Relaxed crystal structures

BeGaPTe (R3m), relaxed in r2SCAN+rVV10:
{"group": "R3m", "cell": {"a": 3.911, "c": 19.191}, "sites": [["Be", "3a", 0, 0, 0], ["Ga", "3a", 0, 0, 0.4823], ["P", "3a", 0, 0, 0.1115], ["Te", "3a", 0, 0, 0.6214]]}

CdGaPS (R3m), relaxed in r2SCAN+rVV10:
{"group": "R3m", "cell": {"a": 3.932, "c": 19.94}, "sites": [["Cd", "3a", 0, 0, 0], ["Ga", "3a", 0, 0, 0.4947], ["P", "3a", 0, 0, 0.126], ["S", "3a", 0, 0, 0.611]]}

ZnGaON (R3m), relaxed in r2SCAN+rVV10:
{"group": "R3m", "cell": {"a": 3.182, "c": 15.685}, "sites": [["Zn", "3a", 0, 0, 0], ["Ga", "3a", 0, 0, 0.4947], ["N", "3a", 0, 0, 0.1257], ["O", "3a", 0, 0, 0.6168]]}

SrGaPO (R3m), relaxed in r2SCAN+rVV10:
{"group": "R3m", "cell": {"a": 3.902, "c": 17.889}, "sites": [["Sr", "3a", 0, 0, 0.2001], ["Ga", "3a", 0, 0, 0.3843], ["P", "3a", 0, 0, 0.0033], ["O", "3a", 0, 0, 0.4878]]}

MgGaPSe (R3m), relaxed in r2SCAN+rVV10:
{"group": "R3m", "cell": {"a": 3.963, "c": 20.228}, "sites": [["Mg", "3a", 0, 0, 0], ["Ga", "3a", 0, 0, 0.4927], ["P", "3a", 0, 0, 0.125], ["Se", "3a", 0, 0, 0.6151]]}

BeGaPSe (R3m), relaxed in r2SCAN+rVV10:
{"group": "R3m", "cell": {"a": 3.768, "c": 18.351}, "sites": [["Be", "3a", 0, 0, 0], ["Ga", "3a", 0, 0, 0.4924], ["P", "3a", 0, 0, 0.1168], ["Se", "3a", 0, 0, 0.627]]}
